Relaxed structures: amorphous SiO2/HfO2 with an oxide layer of 50% Ba and 50% Be

Each slab has the added oxide between SiO2 below and HfO2 above. Learned potentials melted, quenched and relaxed it. DFT then relaxed only its middle, for up to 12 steps.

A slab (Ba4Be4Hf24O104Si24), relaxed in r2SCAN:
160
Lattice="10.5 0 0 0 10.5 0 0 0 28" pbc="T T F"
O 4.016 4.548 5.055
O 9.2 5.596 5.126
O 5.059 8.904 5.135
O 1.372 5.433 5.174
O 3.246 7.139 5.234
O 6.581 5.103 5.261
O 7.426 7.683 5.3
O 5.934 2.507 5.418
O 7.062 10.428 5.372
O 8.515 2.015 5.521
O 2.529 9.743 5.513
Si 2.9 5.617 5.642
O 0.161 3.307 5.694
Si 5.436 4.038 5.726
Si 7.759 6.128 5.709
O 0.315 0.647 5.824
Si 0.003 4.905 5.847
Si 3.629 8.592 5.806
Si 6.535 8.962 5.801
Si 7.073 1.446 5.952
Si 9.963 1.967 6.224
Si 1.467 10.311 6.597
O 5.168 4.098 7.341
O 2.956 5.472 7.267
O 7.894 6.068 7.32
O 0.84 8.974 7.316
O 10.377 5.223 7.446
O 3.792 8.636 7.442
O 6.391 8.9 7.44
O 7.075 1.338 7.57
O 2.117 0.875 7.671
O 9.82 1.981 7.844
O 5.305 6.587 7.801
O 4.625 1.343 8.15
Si 4.356 5.309 8.065
Si 5.158 8.145 8.183
Si 9.157 5.873 8.299
Si 3.123 1.412 8.839
Si 6.059 1.616 8.81
O 9.715 7.318 8.799
Si 0.065 8.748 8.779
O 9.6 10.057 8.965
Si 9.789 1.158 9.234
O 2.77 2.857 9.314
O 8.739 4.721 9.398
O 6.457 3.071 9.494
O 4.142 5.293 9.652
O 5.075 8.571 9.703
O 3.36 0.21 9.982
O 8.561 1.917 9.974
Ba 1.404 4.812 10.017
O 6.006 0.524 10.081
Si 7.948 3.434 10.104
O 1.034 8.611 10.08
O 0.549 1.405 10.2
Si 4.739 9.999 10.409
Si 4.506 5.468 11.252
O 3.833 6.906 11.627
O 10.48 3.528 11.7
O 7.892 3.655 11.691
O 5.998 5.454 11.723
Si 0.986 8.257 11.699
Si 0.415 1.958 11.766
O 3.553 4.284 11.884
O 0.794 6.687 11.976
O 4.746 9.556 11.972
O 1.977 1.966 12.298
O 2.345 8.828 12.446
Be 7.222 4.917 12.549
O 10.166 8.822 12.498
O 9.898 1.041 12.553
Ba 6.709 1.488 12.57
Si 3.899 8.231 12.588
Be 9.351 4.097 12.663
O 8.702 5.646 12.757
Si 3.04 3.068 12.897
Be 9.702 10.221 13.404
O 4.26 2.26 13.51
Hf 9.786 7.023 13.589
O 7.989 9.982 13.692
O 6.811 4.256 13.949
O 2.211 3.934 14.004
O 4.444 7.926 14.033
O 9.583 3.629 14.209
Ba 2.666 0.238 14.681
O 0.196 10.141 14.679
Ba 4.583 5.269 14.82
O 0.565 6.194 14.903
O 7.175 1.591 15.185
O 8.845 7.702 15.196
Hf 0.751 4.11 15.348
Hf 7.778 3.419 15.396
Hf 7.155 10.087 15.413
Be 10.165 9.775 15.989
O 2.878 8.382 16.166
O 1.534 2.444 16.251
O 6.632 8.287 16.465
O 5.237 10.348 16.511
O 6.266 4.003 16.626
O 2.135 5.185 16.593
O 8.74 10.189 16.595
O 9.363 4.101 16.712
Hf 1.315 7.236 16.666
Hf 4.671 8.31 17.058
O 0.057 8.731 17.069
Hf 8.581 7.871 17.184
O 4.711 6.298 17.611
O 7.647 6.13 17.686
O 10.019 6.326 17.806
Si 8.958 5.089 17.96
Hf 1.836 2.073 18.132
O 3.73 1.486 18.225
O 0.316 0.906 18.313
O 7.247 1.318 18.348
Hf 6.076 4.911 18.333
Hf 5.388 0.533 18.425
O 2.117 7.099 18.446
Hf 2.793 5.3 18.49
Hf 8.934 0.365 18.57
O 4.637 9.165 18.834
O 1.292 3.841 18.87
O 8.032 4.111 18.93
O 8.143 9.053 18.897
O 4.372 4.032 18.956
O 2.645 5.188 20.578
O 6.147 5.189 20.577
O 9.645 5.188 20.577
O 2.644 10.441 20.59
O 6.147 10.439 20.587
O 9.643 10.44 20.592
O 2.645 2.659 20.777
O 6.143 2.661 20.778
O 9.643 2.661 20.778
O 2.645 7.914 20.782
O 6.144 7.913 20.781
O 9.645 7.913 20.782
Hf 0.895 3.774 21.059
Hf 4.394 3.774 21.061
Hf 7.893 3.775 21.06
Hf 0.895 9.028 21.074
Hf 4.395 9.026 21.072
Hf 7.894 9.027 21.073
Hf 2.644 1.191 22.172
Hf 6.144 1.189 22.171
Hf 9.643 1.193 22.173
Hf 2.644 6.436 22.164
Hf 6.144 6.436 22.164
Hf 9.644 6.435 22.164
O 0.894 5.14 22.534
O 4.395 5.14 22.534
O 7.897 5.141 22.534
O 0.895 10.394 22.549
O 4.398 10.392 22.546
O 7.892 10.394 22.548
O 0.894 2.336 22.589
O 4.393 2.334 22.592
O 7.892 2.336 22.59
O 0.894 7.58 22.593
O 4.393 7.58 22.594
O 7.892 7.581 22.593

A slab (Ba4Be4Hf24O104Si24), relaxed in r2SCAN:
160
Lattice="10.5 0 0 0 10.5 0 0 0 29" pbc="T T F"
O 6.726 3.791 5.313
O 4.233 2.712 5.383
O 1.91 1.123 5.773
O 9.252 4.657 5.809
Si 5.255 3.833 5.998
O 4.84 5.424 5.977
O 0.233 6.815 6.127
O 0.331 9.541 6.148
Si 3.357 1.663 6.3
Si 7.985 3.82 6.341
O 4.16 0.255 6.527
O 8.543 8.26 6.602
O 8.288 2.269 6.66
Si 10.364 5.351 6.765
Si 10.164 8.204 6.761
Si 1.011 0.326 6.874
O 1.026 4.237 6.908
O 6.202 9.382 7.001
O 4.175 7.852 7.133
Si 4.406 6.244 7.343
Si 4.647 9.438 7.38
O 10.489 1.35 7.58
O 2.946 2.609 7.58
O 5.408 3.419 7.595
O 7.623 4.59 7.732
O 3.037 5.492 7.734
Si 7.622 9.087 7.655
Si 8.918 1.454 7.898
Si 2.288 4.052 7.909
O 8.337 10.475 7.992
O 1.908 10.267 8.098
O 9.9 5.67 8.297
O 10.433 8.205 8.376
Si 6.268 4.406 8.585
O 5.475 5.844 8.552
O 4.267 9.809 8.921
O 7.386 8.302 9.04
O 8.599 2.178 9.296
Si 10.288 6.881 9.303
O 2.058 3.826 9.5
Si 2.814 10.373 9.451
O 6.479 3.689 9.989
O 2.941 1.354 10.13
O 0.881 6.275 10.317
O 2.145 9.273 10.418
Si 7.691 2.667 10.545
O 9.269 7.28 10.613
Si 7.742 8.165 10.621
Si 2.47 2.828 10.73
O 6.897 1.399 11.173
O 8.168 9.585 11.267
O 6.675 7.354 11.456
O 1.087 2.543 11.557
O 8.363 3.618 11.617
Si 0.162 6.651 11.741
O 3.888 7.704 11.726
O 3.486 3.587 11.766
Si 2.543 8.539 11.82
Si 7.127 0.072 12.109
O 1.105 7.794 12.314
Be 5.338 8.136 12.321
Ba 6.048 4.982 12.415
O 5.885 9.663 12.514
O 9.994 5.601 12.7
O 2.74 9.737 12.849
Be 9.059 4.192 12.916
Si 0.887 2.553 13.163
Be 3.146 4.094 13.223
O 7.869 0.618 13.466
O 9.873 2.915 13.577
O 1.151 1.097 13.788
O 1.807 3.705 13.838
O 5.365 7.347 13.793
O 3.777 1.339 13.888
Si 2.531 0.289 14.009
O 4.045 5.071 14.113
O 8.041 4.298 14.18
O 2.595 7.223 14.549
Hf 8.067 2.292 14.586
Si 4.123 6.655 14.577
O 6.02 2.515 14.706
Si 4.824 1.484 15.11
Ba 7.241 8.951 15.138
Ba 0.235 5.234 15.367
O 2.438 10.061 15.424
O 5.438 0.098 15.681
O 0.081 7.807 15.941
O 8.923 1.467 16.168
O 4.487 6.873 16.176
Hf 2.051 8.277 16.165
O 3.984 1.928 16.442
Ba 5.008 4.266 16.933
O 1.689 6.661 17.477
O 6.27 2.095 17.638
O 8.906 9.329 17.622
Hf 4.963 0.564 17.736
Hf 9.928 0.689 17.728
O 6.724 6.241 17.691
O 6.221 9.338 17.705
O 0.925 9.584 17.686
O 0.346 2.634 17.897
O 3.532 8.992 17.874
O 9.725 5.668 18.017
Hf 5.148 7.563 18.034
Hf 10.197 7.683 18.012
O 2.967 4.029 18.527
Be 10.106 4.081 18.615
O 3.265 0.928 18.937
O 8.656 3.802 19.07
O 3.974 6.474 19.126
O 8.585 0.836 19.157
Hf 1.915 2.514 19.192
Hf 7.794 5.728 19.247
Hf 2.196 5.816 19.207
Hf 7.549 9.389 19.25
Hf 7.217 2.428 19.316
Hf 2.171 9.67 19.26
O 8.69 7.62 19.451
O 6.04 0.591 19.714
O 0.809 0.68 19.693
O 6.241 4.228 19.718
O 1.052 7.772 19.681
O 0.752 4.256 19.774
O 6.147 7.856 19.791
O 2.061 2.465 21.381
O 7.31 2.467 21.38
O 2.058 5.955 21.382
O 7.309 5.957 21.382
O 2.057 9.456 21.378
O 7.306 9.461 21.377
O 4.783 2.458 21.581
O 10.031 2.459 21.575
O 4.781 5.955 21.581
O 10.031 5.958 21.578
O 4.778 9.454 21.575
O 10.03 9.459 21.569
Hf 0.644 0.709 21.861
Hf 5.892 0.705 21.862
Hf 0.647 4.208 21.865
Hf 5.897 4.207 21.869
Hf 0.643 7.708 21.861
Hf 5.892 7.705 21.864
Hf 3.308 2.455 22.968
Hf 8.559 2.457 22.965
Hf 3.307 5.953 22.97
Hf 8.559 5.958 22.967
Hf 3.306 9.451 22.965
Hf 8.558 9.457 22.961
O 2.01 0.709 23.334
O 7.261 0.711 23.334
O 2.014 4.208 23.343
O 7.264 4.211 23.344
O 2.01 7.705 23.337
O 7.262 7.712 23.335
O 4.451 0.7 23.388
O 9.703 0.705 23.386
O 4.456 4.203 23.394
O 9.706 4.206 23.388
O 4.452 7.705 23.392
O 9.703 7.711 23.387

A slab (Ba4Be4Hf24O104Si24), relaxed in r2SCAN:
160
Lattice="10.5 0 0 0 10.5 0 0 0 29" pbc="T T F"
O 2.177 1.953 5.252
O 4.917 3.121 5.514
O 10.025 1.533 5.67
O 7.594 2.522 5.767
O 1.139 9.95 5.772
O 7.888 10.375 5.899
Si 1.027 1.058 6.031
Si 3.613 2.255 6.025
O 4.228 0.771 6.199
Si 8.544 1.323 6.315
O 7.317 7.693 6.297
Si 6.32 3.353 6.351
O 6.665 4.953 6.359
O 0.892 7.412 6.511
O 9.104 5.886 6.632
O 3.289 8.769 6.65
Si 1.653 8.799 6.82
O 0.946 4.78 6.853
Si 7.544 6.204 6.939
Si 7.343 9.203 6.9
Si 0.102 6.146 7.161
Si 4.272 9.977 7.169
O 3.107 3.1 7.325
O 5.803 9.532 7.291
O 1.308 1.248 7.636
O 6.145 2.661 7.83
Si 2.081 4.221 7.861
O 8.712 1.345 7.96
O 3.034 5.487 8.216
O 8.376 9.32 8.18
O 1.35 9.315 8.361
O 7.179 6.339 8.518
O 3.615 0.023 8.554
Si 2.012 0.276 8.748
O 10.498 6.438 8.741
Si 8.544 0.18 9.084
Si 5.655 3.023 9.348
O 1.4 3.824 9.312
O 5.047 4.516 9.309
Si 3.868 5.558 9.603
O 4.174 7.111 9.887
O 4.66 1.915 9.988
Si 7.287 6.936 10.024
O 7.366 0.63 10.069
O 9.879 10.466 10.052
Si 9.926 6.135 10.214
O 2.203 0.808 10.268
O 6.94 3.221 10.3
O 6.402 8.23 10.421
O 9.081 4.764 10.464
O 8.824 7.317 10.469
Si 3.795 0.75 10.77
Si 1.542 4.445 10.839
O 4.322 9.705 10.809
O 3.124 4.906 10.939
O 6.796 5.755 11.011
O 0.792 5.898 11.038
Si 4.822 8.175 10.963
Si 7.688 4.331 11.222
Si 7.798 1.241 11.54
O 8.911 2.425 11.602
Si 10.089 10.271 11.697
Be 10.442 2.341 11.938
O 1.042 3.436 11.969
O 0.149 8.796 12.113
O 8.528 10.417 12.228
O 6.458 1.538 12.318
O 0.42 0.945 12.4
O 3.838 1.176 12.352
O 4.751 7.628 12.455
O 7.328 4.237 12.784
Si 5.228 1.142 13.281
Ba 7.214 8.284 13.287
O 9.793 6.545 13.373
Ba 4.819 5.19 13.486
Si 10.482 7.995 13.525
O 5.503 10.223 13.938
Be 7.81 4.163 14.182
O 5.014 2.4 14.25
Be 10.063 5.317 14.302
O 1.289 8.006 14.505
O 9.496 8.935 14.474
O 9.285 3.987 14.581
Ba 1.927 2.247 14.726
O 6.763 6.501 15.056
O 0.658 5.556 15.36
Be 1.727 6.737 15.376
Ba 3.955 8.958 15.356
O 6.95 3.933 15.484
O 3.243 6.468 15.488
O 3.672 3.888 15.841
O 3.802 1.18 16.332
Hf 5.275 2.736 16.263
Hf 10.314 8.825 16.275
O 7.109 1.524 16.417
O 10.43 2.052 16.397
Hf 8.647 2.881 16.37
O 1.16 10.19 16.721
Hf 6.99 5.81 16.837
O 1.278 7.405 17.006
Hf 3.67 5.436 17.14
O 9.085 7.277 17.063
O 5.294 7.145 17.179
O 8.803 4.63 17.343
Hf 0.15 5.523 17.337
O 8.932 9.98 17.43
O 5.508 4.54 17.465
O 1.866 4.762 17.782
O 5.413 9.944 17.752
Hf 0.112 0.867 18.073
Hf 7.128 0.511 18.205
Hf 3.713 0.684 18.222
O 5.343 1.989 18.366
O 8.784 2.017 18.393
O 1.907 1.741 18.516
Hf 5.338 8.128 18.85
O 3.348 9.201 18.819
Hf 1.785 7.977 18.923
Hf 8.822 8.082 18.928
O 3.543 6.556 19.049
O 7.173 6.556 18.978
O 0.168 9.157 19.017
O 0.054 6.517 19.136
O 7.17 9.142 19.23
O 0.094 3.824 19.918
O 3.612 3.825 19.954
O 7.111 3.816 19.998
O 7.085 1.246 20.178
O 0.017 1.28 20.195
O 3.695 1.299 20.234
Hf 1.859 2.824 20.352
Hf 5.361 2.84 20.39
Hf 8.851 2.827 20.404
O 1.834 7.262 20.806
O 5.336 7.261 20.8
O 8.848 7.258 20.805
Hf 0.106 5.724 21.004
Hf 3.606 5.728 21.003
Hf 7.111 5.725 21.002
O 1.855 4.739 21.501
O 5.356 4.741 21.5
O 8.855 4.735 21.51
O 1.839 9.832 21.482
O 5.345 9.834 21.471
O 8.839 9.828 21.485
Hf 0.085 0.431 22.03
Hf 3.586 0.433 22.02
Hf 7.087 0.433 22.031
O 1.845 1.769 22.185
O 5.343 1.769 22.187
O 8.846 1.765 22.203
Hf 1.842 8.164 22.611
Hf 5.343 8.169 22.606
Hf 8.845 8.161 22.613
O 0.096 6.91 22.75
O 3.595 6.914 22.743
O 7.096 6.916 22.74
O 0.091 9.351 23.331
O 3.598 9.355 23.323
O 7.085 9.354 23.331

A slab (Ba4Be4Hf24O104Si24), relaxed in r2SCAN:
160
Lattice="10.5 0 0 0 10.5 0 0 0 28" pbc="T T F"
O 7.251 0.693 5.004
O 0.292 7.362 5.034
O 4.544 0.043 5.087
O 9.718 9.804 5.119
O 3.735 7.748 5.229
O 1.915 9.595 5.159
O 5.562 2.706 5.477
O 0.119 4.393 5.452
Si 5.759 1.071 5.641
Si 0.486 8.895 5.604
Si 3.477 9.357 5.609
Si 8.717 0.44 5.735
O 9.642 1.796 5.734
O 4.323 5.068 5.734
Si 0.344 5.976 5.931
Si 3.5 6.407 6.191
Si 5.507 4.121 6.349
Si 10.071 3.192 6.446
O 1.92 6.02 6.408
O 6.832 5.11 6.481
O 9.479 6.137 6.86
O 5.866 0.78 7.237
O 8.721 3.647 7.211
O 0.529 8.757 7.238
O 3.595 9.379 7.238
O 8.28 10.356 7.207
Si 8.234 5.179 7.348
O 4.152 6.838 7.618
O 6.113 8.684 7.623
O 0.654 3.058 7.662
O 5.189 3.599 7.857
Si 6.819 10.139 7.89
Si 4.563 8.34 8.042
O 0.574 0.648 8.234
Si 0.458 9.596 8.61
O 7.897 5.91 8.778
Si 0.988 2.083 8.886
O 2.526 2.179 9.27
O 9.538 9.257 9.309
Si 5.53 3.198 9.429
O 6.998 10.134 9.484
O 4.429 8.605 9.603
O 1.608 9.072 9.59
O 7.083 2.757 9.831
O 9.655 4.636 10.031
O 4.766 1.907 10.069
Si 8.651 5.878 10.222
Si 8.424 9.968 10.204
O 0.3 2.458 10.291
O 5.288 4.575 10.266
O 8.872 0.955 10.572
Si 3.243 1.841 10.714
O 9.645 7.037 10.85
Si 7.736 1.984 11.109
Si 1.922 9.409 11.138
O 2.604 0.369 11.205
Si 10.114 3.61 11.181
Si 4.545 8.349 11.191
O 7.496 5.728 11.335
O 5.084 6.852 11.413
Si 5.906 5.455 11.51
O 8.341 9.15 11.61
O 2.961 8.286 11.692
O 3.199 2.821 11.949
O 8.722 3.026 11.92
O 0.496 9.164 11.939
O 5.315 9.476 11.942
Si 9.64 8.205 11.98
O 6.87 1.172 12.2
O 0.398 4.291 12.345
Ba 2.766 5.332 12.409
Be 6.228 10.289 12.798
O 5.582 4.816 12.904
O 9.367 7.834 13.504
Ba 5.326 2.586 13.857
Ba 8.956 0.334 14.207
O 6.388 10.133 14.318
Ba 9.368 4.294 14.466
O 1.87 4.381 14.679
Be 9.8 7.568 14.913
O 7.586 2.282 15.145
O 3.296 6.629 15.133
O 3.272 2.028 15.2
O 0.501 2.116 15.189
O 0.452 6.611 15.221
Si 1.924 2.906 15.276
Be 1.94 5.852 15.37
Be 5.816 9.782 15.652
O 9.085 8.132 16.237
O 5.682 8.457 16.548
O 5.511 0.461 16.764
O 9.071 0.565 16.917
O 5.474 3.047 16.922
O 1.988 3.111 16.957
O 9.142 3.119 17.04
O 1.955 5.733 17.02
O 8.936 5.783 17.006
O 5.646 5.902 16.974
Hf 3.801 7.085 16.95
O 2.003 8.245 17.02
Hf 7.33 2.04 17.06
O 2.013 0.596 17.187
Hf 7.314 7.078 17.23
Hf 3.806 1.853 17.272
Hf 0.303 7.087 17.255
Hf 0.248 1.867 17.373
Hf 5.503 4.503 18.469
O 3.914 8.624 18.526
O 7.373 8.607 18.526
Hf 2.064 9.635 18.487
Hf 5.562 9.757 18.47
Hf 9.008 9.864 18.531
O 7.266 3.439 18.647
Hf 2.054 4.49 18.577
Hf 9.044 4.482 18.555
O 0.115 8.646 18.582
O 3.756 3.328 18.721
O 0.335 3.344 18.828
O 3.929 0.625 18.939
O 7.257 0.659 18.894
O 3.779 5.883 18.869
O 0.182 0.639 19.009
O 0.268 5.903 18.963
O 7.282 5.961 18.968
O 2.036 4.762 20.625
O 5.536 4.76 20.623
O 9.033 4.763 20.626
O 2.037 10.013 20.622
O 5.534 10.009 20.624
O 9.033 10.012 20.621
O 2.036 2.039 20.818
O 5.535 2.036 20.819
O 9.034 2.038 20.817
O 2.034 7.287 20.817
O 5.535 7.285 20.818
O 9.034 7.287 20.818
Hf 0.285 0.925 21.105
Hf 3.784 0.922 21.109
Hf 7.284 0.922 21.109
Hf 0.284 6.173 21.109
Hf 3.783 6.171 21.107
Hf 7.284 6.171 21.109
Hf 2.036 3.508 22.209
Hf 5.536 3.506 22.207
Hf 9.035 3.507 22.209
Hf 2.036 8.758 22.205
Hf 5.535 8.755 22.207
Hf 9.035 8.758 22.205
O 0.285 2.359 22.633
O 3.785 2.358 22.636
O 7.285 2.357 22.635
O 0.284 4.801 22.582
O 3.785 4.799 22.58
O 7.282 4.798 22.581
O 0.285 7.61 22.633
O 3.784 7.607 22.632
O 7.285 7.607 22.634
O 3.784 10.048 22.581
O 7.285 10.049 22.58
O 0.284 10.051 22.575

A slab (Ba4Be4Hf24O104Si24), relaxed in r2SCAN:
160
Lattice="10.5 0 0 0 10.5 0 0 0 29" pbc="T T F"
O 6.674 5.241 5.471
O 9.338 4.465 5.611
O 5.724 2.921 5.715
O 8.583 6.984 5.7
O 5.652 0.36 5.844
O 3.814 4.537 5.926
O 0.122 8.522 5.942
O 7.84 9.416 5.939
O 0.932 2.723 5.987
Si 8.158 5.497 6.1
O 5.369 8.294 6.091
O 1.144 0.239 6.185
Si 5.435 4.437 6.17
O 3.397 1.702 6.278
O 3.029 6.829 6.307
Si 9.041 8.372 6.356
Si 5.002 1.686 6.461
Si 6.322 9.556 6.505
Si 0.051 3.935 6.565
Si 1.845 1.586 6.688
O 1.177 5.092 6.787
O 2.973 9.179 6.832
Si 1.333 9.261 6.789
Si 2.759 5.348 6.888
Si 4.019 7.942 6.923
O 5.596 4.886 7.732
O 8.157 5.403 7.728
O 5.412 1.902 8.006
O 9.838 3.473 7.96
O 8.956 8.503 7.978
O 6.14 9.698 8.123
O 1.737 1.59 8.307
O 0.969 8.95 8.346
O 4.577 7.365 8.359
O 3.217 5.222 8.471
Si 8.679 4.283 8.778
Si 4.744 5.787 8.785
O 9.903 0.354 9.04
Si 9.995 9.21 8.991
O 7.448 3.324 9.236
Si 6.256 2.268 9.362
Si 0.785 1.048 9.526
O 4.266 0.168 9.623
Si 5.816 10.107 9.623
O 6.811 0.856 9.939
O 9.304 5.001 10.08
O 5.082 5.766 10.349
O 1.767 0.007 10.377
O 9.858 8.659 10.462
O 0.239 2.097 10.618
O 5.365 2.842 10.604
O 6.193 8.912 10.618
Si 3.22 0.615 10.789
O 2.734 2.145 11.239
O 1.029 4.333 11.48
Si 10.065 5.052 11.514
Si 1.246 2.738 11.749
O 10.49 6.576 11.92
Si 9.684 7.989 11.924
Si 4.865 5.915 11.975
O 8.096 7.678 12.038
O 4.106 10.46 12.021
Si 5.84 3.051 12.147
Si 6.657 8.419 12.094
O 7.313 2.574 12.547
O 5.593 7.276 12.525
O 5.748 4.633 12.564
O 9.135 4.521 12.718
O 3.465 5.9 12.702
O 4.727 2.335 13.124
O 10.305 8.903 13.07
O 6.747 9.636 13.131
O 0.689 2.457 13.208
Ba 9.201 0.679 13.373
Si 4.092 0.847 13.392
Be 8.197 3.526 13.404
O 2.542 0.754 13.721
Ba 2.269 8.084 13.726
Be 6.353 10.06 14.546
O 4.936 0.255 14.673
O 8.409 3.142 14.908
Ba 0.288 4.476 14.871
Ba 4.371 4.438 15.008
Be 2.402 0.769 15.21
O 7.395 10.017 15.644
O 2.266 6.19 15.73
O 2.216 9.849 15.749
O 3.069 2.016 15.924
Be 4.709 1.332 16.004
O 5.883 2.333 15.996
Hf 7.592 2.876 16.745
O 6.423 4.736 17.101
O 1.063 3.852 17.203
O 8.97 4.505 17.332
O 4.439 0.558 17.374
O 8.78 1.076 17.421
O 6.675 7.83 17.417
O 9.185 7.779 17.364
O 3.986 7.895 17.381
Hf 7.97 9.511 17.417
O 3.666 4.437 17.585
Hf 2.606 6.335 17.642
Hf 2.839 9.674 17.569
Hf 7.757 6.145 17.818
Hf 2.471 2.631 17.862
O 1.511 0.682 18.041
O 1.543 8.242 18.099
O 6.42 2.637 18.691
Hf 10.371 4.284 18.869
Hf 5.243 4.389 18.875
O 1.031 5.972 18.886
Hf 5.275 7.91 18.942
O 6.607 9.849 18.896
Hf 10.219 1.103 18.964
Hf 10.386 7.735 18.99
Hf 5.404 0.951 19.061
O 6.407 6.092 19.287
O 9.454 9.651 19.28
O 3.926 2.592 19.398
O 1.088 2.699 19.377
O 9.074 6.13 19.438
O 3.92 6.244 19.396
O 9.085 2.711 19.477
O 3.98 9.627 19.459
O 5.065 0.898 21.081
O 10.316 0.906 21.086
O 5.059 4.401 21.077
O 10.31 4.415 21.083
O 5.066 7.896 21.084
O 10.318 7.92 21.093
O 2.535 0.904 21.278
O 7.785 0.905 21.282
O 2.529 4.404 21.269
O 7.782 4.41 21.276
O 2.536 7.907 21.281
O 7.788 7.909 21.288
Hf 3.646 2.655 21.558
Hf 8.895 2.659 21.563
Hf 3.65 6.153 21.56
Hf 8.9 6.159 21.572
Hf 3.651 9.655 21.565
Hf 8.904 9.659 21.577
Hf 1.062 0.908 22.671
Hf 6.311 0.902 22.669
Hf 1.062 4.408 22.666
Hf 6.307 4.403 22.665
Hf 1.067 7.909 22.676
Hf 6.313 7.902 22.673
O 5.01 2.654 23.035
O 10.261 2.667 23.037
O 5.014 6.147 23.038
O 10.269 6.163 23.046
O 5.016 9.651 23.043
O 2.205 2.658 23.088
O 7.452 2.656 23.088
O 2.212 6.154 23.087
O 7.457 6.152 23.097
O 2.211 9.659 23.093
O 7.457 9.656 23.099
O 10.267 9.667 23.057

A slab (Ba4Be4Hf24O104Si24), relaxed in r2SCAN:
160
Lattice="10.5 0 0 0 10.5 0 0 0 29" pbc="T T F"
O 9.456 5.36 5.433
O 4.896 7.964 5.429
O 6.75 5.894 5.455
O 4.37 0.25 5.729
O 0.571 7.324 5.729
O 1.628 4.806 5.815
O 2.514 9.02 5.83
O 4.18 5.397 5.887
Si 5.356 6.507 6.048
O 6.089 2.103 6.196
O 3.513 2.834 6.174
Si 0.357 5.767 6.168
Si 4.083 9.208 6.153
O 0.042 10.028 6.183
Si 8.049 5.33 6.26
Si 1.043 8.726 6.39
Si 4.574 1.642 6.547
Si 3.06 4.377 6.488
O 7.927 3.803 6.768
O 8.487 1.21 6.965
Si 7.349 2.369 7.177
Si 9.803 0.37 7.387
O 8.207 6.273 7.58
O 5.62 6.753 7.63
O 4.476 9.098 7.734
O 0.142 5.611 7.789
O 1.114 8.47 7.982
O 0.369 1.413 8.092
O 2.906 4.525 8.111
O 4.504 1.344 8.152
O 9.441 9.755 8.516
Si 4.758 7.742 8.568
O 6.78 2.412 8.713
Si 9.351 6.058 8.694
O 3.315 7.041 8.734
Si 0.017 8.71 9.14
Si 5.504 1.628 9.371
Si 3.022 5.565 9.377
O 9.755 7.38 9.526
Si 0.489 1.779 9.678
O 8.989 4.994 9.835
O 0.458 3.348 10.045
O 5.533 7.886 9.957
O 6.021 0.279 10.138
O 1.926 1.172 10.165
O 4.318 5.069 10.263
O 0.906 9.3 10.332
O 1.818 5.755 10.437
O 4.572 2.36 10.483
O 9.813 1.109 10.61
O 3.678 9.803 10.813
Si 2.125 10.216 10.809
Si 9.891 4.227 10.914
O 7.823 7.442 11.347
Si 6.283 7.565 11.384
Si 5.177 10.198 11.401
O 8.882 3.272 11.758
Si 4.535 5.146 11.873
Si 9.396 1.747 12.082
Si 4.396 2.314 12.098
O 0.163 5.13 12.081
Si 1.679 6.046 12.142
O 5.55 6.342 12.187
O 1.582 7.667 12.181
O 5.811 8.961 12.211
O 1.807 10.284 12.448
O 5.087 0.897 12.529
O 5.076 3.724 12.551
O 3.118 5.392 12.581
O 0.358 2.058 12.799
O 2.916 2.197 12.758
Ba 9.161 8.786 12.871
O 8.477 0.892 13.01
Be 2.049 8.732 13.095
Si 1.671 1.282 13.265
Be 10.436 5.178 13.702
O 1.216 5.971 13.989
O 9.241 4.963 14.517
O 2.544 8.686 14.513
O 7.738 7.682 14.601
O 1.535 0.713 14.732
Ba 7.479 3.074 15.005
Be 2.591 10.128 15.117
O 10.285 8.15 15.339
Ba 5.731 8.963 15.335
Hf 1.483 7.165 15.646
Hf 8.799 6.553 15.745
O 3.742 0.103 15.905
O 7.339 0.362 16.057
O 7.223 5.322 16.32
Ba 10.044 0.068 16.602
O 0.203 6.05 16.821
O 2.7 6.298 17.003
O 1.903 9.055 17.429
O 5.346 2.406 17.545
O 1.607 1.413 17.61
O 8.429 2.284 17.577
O 8.282 7.336 17.641
Hf 3.197 0.18 17.778
Hf 6.785 0.955 17.833
O 5.083 7.551 17.868
O 5.163 10.253 17.999
Hf 6.585 5.965 18.054
Be 3.834 6.469 18.083
O 4.761 5.159 18.236
Hf 1.292 5.557 18.478
O 2.664 4.046 18.831
O 10.488 4.028 18.891
O 10.265 9.424 19.035
O 7.293 9.658 18.97
Hf 4.872 3.382 19.123
O 7 4.335 19.141
Hf 1.463 2.5 19.204
Hf 8.648 3.093 19.329
Hf 8.699 8.274 19.323
O 2.83 6.793 19.44
Hf 1.563 8.588 19.415
Hf 5.386 8.838 19.386
O 3.383 9.4 19.53
O 3.4 1.678 19.605
O 0.046 6.91 19.611
O 6.889 1.828 19.736
O 10.187 1.657 19.754
O 6.833 7.193 19.777
O 1.583 5.149 21.28
O 5.09 5.15 21.282
O 8.584 5.146 21.284
O 1.583 10.399 21.28
O 5.093 10.399 21.282
O 8.584 10.397 21.285
O 1.583 2.422 21.473
O 5.085 2.424 21.475
O 8.582 2.422 21.481
O 1.585 7.674 21.472
O 5.087 7.674 21.476
O 8.585 7.673 21.478
Hf 3.335 1.31 21.764
Hf 6.834 1.306 21.769
Hf 10.333 1.307 21.767
Hf 3.336 6.56 21.764
Hf 6.836 6.557 21.768
Hf 10.334 6.558 21.766
Hf 1.584 3.894 22.862
Hf 5.085 3.893 22.864
Hf 8.584 3.893 22.867
Hf 1.587 9.143 22.863
Hf 5.088 9.143 22.865
Hf 8.587 9.143 22.867
O 3.334 5.186 23.234
O 6.834 5.184 23.241
O 10.333 5.185 23.238
O 3.336 10.436 23.233
O 6.835 10.434 23.243
O 10.335 10.435 23.239
O 3.333 2.746 23.288
O 6.832 2.743 23.295
O 10.335 2.745 23.292
O 3.336 7.996 23.29
O 6.836 7.992 23.294
O 10.338 7.995 23.29
